Relaxed structures: Cs3PS3

In Cs3PS3, every Cs atom was replaced by Li, Na or K. Each began in the structure of Cs3PS3, and the atoms and the lattice relaxed within its symmetry.

Cs3PS3 (R3m), relaxed in PBEsol (Quantum ESPRESSO):
{"group": "R3m", "cell": {"a": 10.684, "c": 6.9}, "sites": [["Cs", "9b", 0.1991, 0.3982, 0.6686], ["P", "3a", 0, 0, 0.3822], ["S", "9b", 0.2116, 0.1058, 0.5008]]}

Cs3PS3 (R3m), relaxed in AM05 (ABINIT):
{"group": "R3m", "cell": {"a": 11.394, "c": 6.847}, "sites": [["Cs", "9b", 0.1935, 0.3871, 0.667], ["P", "3a", 0, 0, 0.3823], ["S", "9b", 0.1986, 0.0993, 0.5024]]}

Cs3PS3 (R3m), relaxed in MS0 (VASP):
{"group": "R3m", "cell": {"a": 11.107, "c": 6.996}, "sites": [["Cs", "9b", 0.198, 0.396, 0.6679], ["P", "3a", 0, 0, 0.3842], ["S", "9b", 0.2024, 0.1012, 0.5009]]}

Li3PS3 (R3m), relaxed in PBEsol (Quantum ESPRESSO):
{"group": "R3m", "cell": {"a": 10.098, "c": 4.23}, "sites": [["Li", "9b", 0.0349, 0.5175, 0.3536], ["P", "3a", 0, 0, 0.3009], ["S", "9b", 0.2218, 0.4436, 0.1762]]}

Li3PS3 (R3m), relaxed in r2SCAN (VASP):
{"group": "R3m", "cell": {"a": 10.218, "c": 4.231}, "sites": [["Li", "9b", 0.0356, 0.5178, 0.3524], ["P", "3a", 0, 0, 0.3053], ["S", "9b", 0.2204, 0.1102, 0.5093]]}

Na3PS3 (R3m), relaxed in PBEsol (Quantum ESPRESSO):
{"group": "R3m", "cell": {"a": 9.659, "c": 5.574}, "sites": [["Na", "9b", 0.187, 0.3741, 0.6718], ["P", "3a", 0, 0, 0.3534], ["S", "9b", 0.2176, 0.4352, 0.1739]]}

Na3PS3 (R3m), relaxed in r2SCAN (VASP):
{"group": "R3m", "cell": {"a": 9.793, "c": 5.514}, "sites": [["Na", "9b", 0.1847, 0.3695, 0.672], ["P", "3a", 0, 0, 0.3532], ["S", "9b", 0.2194, 0.4388, 0.1738]]}

K3PS3 (R3m), relaxed in PBEsol (Quantum ESPRESSO):
{"group": "R3m", "cell": {"a": 10.098, "c": 6.269}, "sites": [["K", "9b", 0.1946, 0.3892, 0.6704], ["P", "3a", 0, 0, 0.3698], ["S", "9b", 0.222, 0.444, 0.1699]]}

K3PS3 (R3m), relaxed in r2SCAN (VASP):
{"group": "R3m", "cell": {"a": 10.254, "c": 6.326}, "sites": [["K", "9b", 0.1945, 0.389, 0.6704], ["P", "3a", 0, 0, 0.3718], ["S", "9b", 0.219, 0.1095, 0.5025]]}

K3PS3 (R3m), relaxed in AM05 (ABINIT):
{"group": "R3m", "cell": {"a": 10.477, "c": 6.27}, "sites": [["K", "9b", 0.1921, 0.3842, 0.6694], ["P", "3a", 0, 0, 0.3711], ["S", "9b", 0.215, 0.1075, 0.5038]]}

K3PS3 (R3m), relaxed in MS0 (VASP):
{"group": "R3m", "cell": {"a": 10.377, "c": 6.324}, "sites": [["K", "9b", 0.1941, 0.3882, 0.6699], ["P", "3a", 0, 0, 0.3719], ["S", "9b", 0.2157, 0.1078, 0.503]]}
